Relaxed structures: amorphous Mo80W20

A learned potential made each cell by melting and quenching, and DFT then relaxed it at 0 K.

A cell of the glass, with its volume free (Mo80W20), relaxed in r2SCAN:
100
Lattice="11.7534 0 0 0 11.7534 0 0 0 11.7534" pbc="T T T"
Mo 3.749 2.807 0.247
Mo 8.637 7.813 0.198
W 6.63 10.048 0.192
W 7.724 5.308 0.542
Mo 9.554 10.158 0.493
Mo 11.464 3.343 0.656
Mo 10.859 5.866 0.835
Mo 10.623 0.801 1.049
W 2.086 4.906 0.995
W 4.811 5.549 1.003
W 1.94 7.637 1.13
Mo 4.46 8.628 1.143
Mo 0.489 10.295 1.463
Mo 6.301 3.103 1.692
Mo 8.126 0.526 1.796
Mo 2.964 10.578 1.788
Mo 9.176 3.587 1.929
Mo 4.165 1.322 2.139
Mo 1.545 1.839 2.248
Mo 6.526 7.478 2.235
Mo 10.887 8.255 2.383
Mo 9.045 6.372 2.595
Mo 8.204 9.361 2.646
Mo 5.971 11.116 2.649
Mo 3.653 3.99 2.884
Mo 0.346 4.1 3.155
Mo 3.893 6.526 3.301
Mo 1.033 6.592 3.296
Mo 10.112 10.792 3.276
Mo 6.514 4.989 3.405
Mo 10.273 1.89 3.514
Mo 2.133 8.975 3.656
Mo 0.821 11.609 3.789
Mo 7.591 2.453 3.981
W 4.724 9.186 4.021
Mo 3.393 0.01 4.22
Mo 5.183 2.301 4.485
W 9.302 4.354 4.48
Mo 7.966 0.091 4.668
W 2.436 2.496 4.699
Mo 11.609 9.214 4.848
Mo 8.603 7.006 4.995
W 7.121 9.349 5.018
Mo 11.113 5.992 5.11
Mo 5.993 6.919 5.288
W 1.931 5.031 5.38
Mo 11.636 3.115 5.65
Mo 3.591 7.312 5.738
Mo 10.652 0.328 5.775
Mo 4.46 4.55 5.75
Mo 5.472 11.245 5.838
Mo 2.748 10.09 5.987
Mo 9.529 9.774 6.172
Mo 8.966 2.267 6.31
W 7.065 4.539 6.301
Mo 1.193 7.538 6.334
Mo 1.351 0.67 6.464
W 3.873 1.312 6.847
W 6.485 1.837 6.775
Mo 10.518 7.582 7.135
W 9.472 4.862 7.215
Mo 5.472 9.068 7.215
Mo 7.906 7.496 7.41
W 2.279 3.289 7.547
Mo 7.817 10.99 7.526
Mo 0.531 10.1 7.652
W 0.172 5.215 7.869
Mo 11.161 2.571 8.005
Mo 2.709 5.819 8.079
Mo 5.222 3.875 8.206
Mo 5.345 6.599 8.231
Mo 3.028 8.435 8.183
Mo 10.241 0.095 8.274
W 3.443 11 8.482
Mo 8.076 2.407 8.886
Mo 1.458 0.772 9.057
Mo 0.653 7.947 9.097
Mo 9.806 9.308 9.121
Mo 7.562 5.384 9.175
Mo 5.999 11.558 9.162
Mo 4.126 1.894 9.547
W 7.339 8.935 9.586
Mo 9.792 6.722 9.779
Mo 10.146 4.256 10.046
Mo 4.805 9.155 10.037
Mo 1.338 3.309 10.085
W 3.583 4.624 10.241
Mo 10.842 1.696 10.364
Mo 8.49 11.691 10.408
Mo 0.77 5.77 10.585
Mo 3.1 7.146 10.639
Mo 2.171 9.802 10.641
Mo 11.539 10.883 10.558
Mo 6.12 3.859 10.667
Mo 6.056 7.019 11.05
Mo 8.471 2.604 11.423
Mo 4.178 11.461 11.449
W 11.458 8.263 11.461
Mo 6.265 1.176 11.554
Mo 1.667 0.907 11.67

A cell of the glass, with its volume free (Mo80W20), relaxed in r2SCAN:
100
Lattice="11.7301 0 0 0 11.7301 0 0 0 11.7301" pbc="T T T"
W 6.233 9.704 0.013
Mo 4.186 7.891 0.072
W 7.482 0.339 0.503
Mo 10.841 0.575 0.511
W 1.662 1.565 0.549
Mo 2.061 6.138 0.533
W 4.963 1.741 0.727
W 3.644 10.94 0.748
Mo 6.682 7.075 0.799
Mo 9.216 7.604 1.044
Mo 3.299 3.638 1.133
Mo 0.272 3.796 1.323
Mo 1.891 8.947 1.372
Mo 9.219 5.095 1.489
Mo 9.207 2.59 1.884
W 6.55 4.37 1.88
Mo 0.078 6.681 2.01
Mo 10.819 9.575 1.969
W 7.757 9.54 2.234
W 4.938 8.684 2.41
W 1.089 11.274 2.365
Mo 9.163 0.094 2.491
Mo 4.411 5.848 2.508
Mo 5.74 11.302 2.578
Mo 3.121 1.128 2.876
Mo 6.892 2.023 2.984
Mo 1.838 4.405 3.239
Mo 7.063 7.06 3.261
Mo 2.55 7.319 3.292
Mo 0.388 1.849 3.517
Mo 10.728 4.347 3.598
Mo 4.508 3.088 3.659
Mo 9.76 7.024 3.668
Mo 3.289 10.061 3.789
Mo 0.41 9.021 3.995
Mo 8.242 4.5 4.093
Mo 10.795 11.492 4.43
Mo 9.049 9.406 4.615
Mo 7.702 11.576 4.633
Mo 5.832 4.935 4.712
Mo 0.465 6.268 4.696
Mo 9.528 2.122 4.769
Mo 6.151 9.493 4.784
Mo 4.797 0.537 5.005
Mo 4.621 7.514 5.141
W 3.133 5.325 5.318
Mo 2.61 2.412 5.435
Mo 1.923 11.496 5.352
Mo 6.85 2.062 5.72
W 7.626 6.988 5.664
Mo 0.445 3.628 5.886
Mo 1.841 8.448 5.94
W 9.991 5.048 6.275
Mo 10.531 7.661 6.265
Mo 3.972 9.987 6.527
Mo 11.301 10.126 6.504
W 0.05 1.059 6.626
Mo 4.804 3.237 6.829
Mo 7.535 4.282 6.782
W 9.029 11.68 7.01
Mo 6.412 11.168 7.125
W 0.911 6.139 7.163
Mo 5.247 6.028 7.255
Mo 9.712 2.406 7.398
Mo 6.035 8.56 7.428
Mo 4.272 0.721 7.638
Mo 8.82 9.069 7.552
Mo 2.819 4.496 7.918
Mo 2.169 1.938 8.013
W 3.232 7.721 7.99
Mo 7.932 6.504 8.148
Mo 1.85 10.765 8.204
Mo 6.967 1.914 8.41
W 0.266 8.678 8.541
Mo 0.016 3.839 8.621
Mo 10.419 6.541 8.809
W 9.029 4.083 9.127
Mo 6.151 4.465 9.119
Mo 10.564 10.89 9.22
Mo 7.577 10.516 9.358
Mo 4.573 9.931 9.479
Mo 0.235 1.323 9.695
Mo 1.256 6.248 9.674
Mo 4.357 2.774 9.864
Mo 3.759 5.987 9.854
Mo 6.088 7.473 9.881
Mo 8.929 1.102 10.013
Mo 5.822 0.444 10.209
Mo 2.968 0.564 10.261
Mo 8.753 8.14 10.255
Mo 2.406 8.82 10.323
W 1.755 3.689 10.616
Mo 8.025 5.49 10.907
Mo 10.373 3.107 11.168
W 10.969 5.627 11.218
Mo 11.486 8.235 11.173
Mo 0.807 10.662 11.202
Mo 7.437 2.906 11.449
Mo 5.16 4.97 11.57
Mo 9.372 10.256 11.589

A cell of the glass, with its volume free (Mo80W20), relaxed in r2SCAN:
100
Lattice="11.7341 0 0 0 11.7341 0 0 0 11.7341" pbc="T T T"
Mo 6.277 4.272 0.2
Mo 3.526 3.139 0.28
Mo 9.96 8.521 0.265
Mo 0.275 10.764 0.287
Mo 2.9 0.317 0.428
Mo 1.451 4.981 0.431
Mo 8.243 2.327 0.549
Mo 7.446 6.943 0.541
Mo 10.307 5.948 0.745
Mo 9.261 11.123 0.705
Mo 5.258 10.684 0.809
Mo 0.71 7.975 0.96
Mo 10.698 3.458 1.319
Mo 5.342 8.238 1.582
Mo 8.128 4.8 1.933
Mo 2.888 7.058 1.854
Mo 7.197 0.4 1.957
Mo 10.528 0.977 2.12
W 1.543 2.638 2.159
Mo 6.02 2.987 2.337
Mo 2.985 9.806 2.299
Mo 7.934 9.23 2.403
Mo 3.395 4.297 2.549
W 10.978 9.867 2.52
Mo 1.339 0.037 2.656
Mo 4.163 0.99 2.771
W 0.708 5.647 2.815
W 5.445 5.774 2.78
Mo 10.238 7.368 2.898
Mo 8.7 2.538 3.506
Mo 7.528 6.971 3.593
W 9.966 4.989 3.717
Mo 5.656 10.486 3.728
Mo 11.429 2.468 3.938
Mo 1.24 8.438 3.892
Mo 8.794 11.083 3.928
Mo 4.525 8.237 4.116
Mo 6.582 1.429 4.276
Mo 3.049 6.111 4.4
Mo 2.354 1.466 4.701
Mo 7.253 4.451 4.738
W 4.566 3.632 4.786
W 2.908 10.536 4.824
Mo 10.202 8.788 4.902
Mo 1.439 4.052 4.961
W 0.03 11.267 4.985
Mo 7.214 8.934 5.362
W 0.231 6.544 5.587
Mo 9.549 1.05 5.691
Mo 4.659 0.766 5.811
W 5.61 6.388 5.837
Mo 8.969 6.684 5.864
Mo 10.019 3.898 5.958
Mo 2.907 7.92 6.226
Mo 6.918 11.388 6.193
Mo 0.382 1.885 6.438
Mo 7.546 2.435 6.505
Mo 9.356 10.249 6.72
W 0.776 9.49 6.824
Mo 3.099 5.16 6.883
Mo 4.992 9.525 7.035
Mo 2.985 2.588 7.243
W 5.532 3.873 7.191
Mo 2.473 11.528 7.271
Mo 0.598 4.333 7.566
Mo 7.892 4.911 7.635
Mo 7.078 7.567 7.735
Mo 10.303 8.165 7.848
Mo 11.134 11.536 7.991
Mo 10.231 5.672 8.138
Mo 1.292 6.934 8.129
W 8.477 0.576 8.259
W 9.904 2.812 8.296
Mo 5.567 1.088 8.362
Mo 4.309 6.623 8.497
W 7.131 9.962 8.666
Mo 2.973 9.081 8.755
Mo 0.736 1.925 8.936
Mo 7.338 2.792 9.526
W 4.71 3.675 9.622
Mo 3.249 1.552 9.696
W 2.188 4.425 9.73
Mo 6.506 5.652 9.737
Mo 9.666 10.345 9.824
Mo 1.58 11.21 9.771
Mo 8.681 7.484 9.941
W 0.259 8.996 9.878
W 4.697 10.831 9.866
Mo 11.483 6.491 10.239
Mo 5.457 8.221 10.169
Mo 11.343 3.985 10.384
W 7.326 0.233 10.637
Mo 10.066 1.319 10.601
Mo 2.431 7.078 10.569
Mo 8.867 4.536 10.702
Mo 7.332 9.492 11.416
Mo 1.004 1.988 11.492
Mo 2.875 9.406 11.504
Mo 5.411 1.536 11.563
Mo 4.408 5.949 11.603

A cell of the glass, with its volume free (Mo80W20), relaxed in r2SCAN:
100
Lattice="11.7417 0 0 0 11.7417 0 0 0 11.7417" pbc="T T T"
Mo 8.099 3.979 0.199
Mo 5.992 2.427 0.603
Mo 6.057 5.65 0.573
Mo 11.179 0.358 0.658
W 3.876 4.054 0.678
Mo 1.525 5.489 0.67
Mo 4.052 7.192 0.661
Mo 6.895 11.64 0.654
Mo 3.807 0.837 0.878
W 8.6 7.411 1.094
Mo 10.694 3.412 1.331
Mo 1.584 8 1.375
Mo 1.769 10.493 1.47
Mo 4.876 9.979 1.575
Mo 10.702 9.346 1.757
Mo 1.398 1.379 1.862
Mo 11.207 6.323 2.019
Mo 9.15 11.624 2.293
W 7.621 9.492 2.465
Mo 8.181 2.367 2.624
Mo 1.44 3.896 2.739
Mo 5.952 7.401 2.675
W 6.026 3.947 2.866
W 3.865 5.562 2.908
W 5.999 0.668 3.033
Mo 3.884 2.458 2.978
Mo 8.082 5.495 2.968
Mo 10.756 1.945 3.349
Mo 3.33 8.638 3.448
Mo 3.267 11.216 3.449
Mo 0.044 11.176 3.55
Mo 10.377 4.641 3.727
Mo 9.698 7.48 3.721
Mo 0.501 8.693 3.765
W 1.548 6.106 4.076
Mo 1.655 1.693 4.307
Mo 5.838 9.935 4.398
Mo 9.364 9.917 4.539
Mo 8.006 0.38 4.818
W 7.381 7.706 4.901
Mo 6.177 2.332 5.119
Mo 3.463 3.936 5.121
Mo 6.343 5.255 5.127
W 4.145 6.937 5.28
Mo 8.933 3.015 5.406
Mo 0.228 3.753 5.352
Mo 4.109 0.864 5.533
Mo 10.991 0.765 5.654
Mo 1.77 11.093 5.828
Mo 11.4 6.647 5.868
Mo 1.948 8.143 5.936
Mo 9.018 5.474 5.959
Mo 11.525 9.563 6.343
W 4.064 9.862 6.288
W 1.737 2.12 6.692
Mo 9.207 8.137 6.69
Mo 7.157 10.29 6.658
Mo 5.902 8.003 6.981
W 2.171 5.25 7.119
Mo 9.593 10.967 7.249
W 8.221 1.354 7.427
W 6.832 3.51 7.374
Mo 4.817 5.483 7.469
Mo 5.69 0.634 7.616
Mo 4.177 2.98 7.713
Mo 11.411 4.561 7.673
Mo 10.736 2.126 7.806
Mo 7.34 6.061 7.941
Mo 3.385 7.635 8.16
Mo 0.432 0.018 8.265
Mo 3.228 0.287 8.312
W 0.492 7.49 8.284
Mo 1.946 9.77 8.434
W 9.873 6.5 8.737
W 5.215 9.788 8.856
Mo 8.873 3.811 9.025
Mo 7.82 8.593 9.044
W 1.612 2.787 9.051
Mo 10.423 9.348 9.13
W 7.599 11.098 9.555
Mo 10.149 0.307 9.842
Mo 6.928 1.908 9.893
Mo 5.971 4.343 9.939
Mo 3.352 5.014 9.936
Mo 0.738 5.307 9.874
Mo 5.332 7.15 9.852
Mo 4.007 2.383 10.243
Mo 10.9 2.767 10.41
Mo 2.177 7.522 10.492
Mo 7.924 6.425 10.554
Mo 5.013 11.705 10.593
Mo 1.766 0.405 10.695
Mo 3.428 9.692 10.95
Mo 0.462 9.879 10.949
Mo 11.03 7.648 11.179
Mo 10.298 5.221 11.259
Mo 6.425 8.949 11.508
Mo 8.818 1.459 11.64
Mo 1.543 3.033 11.609
W 9.165 9.974 11.559
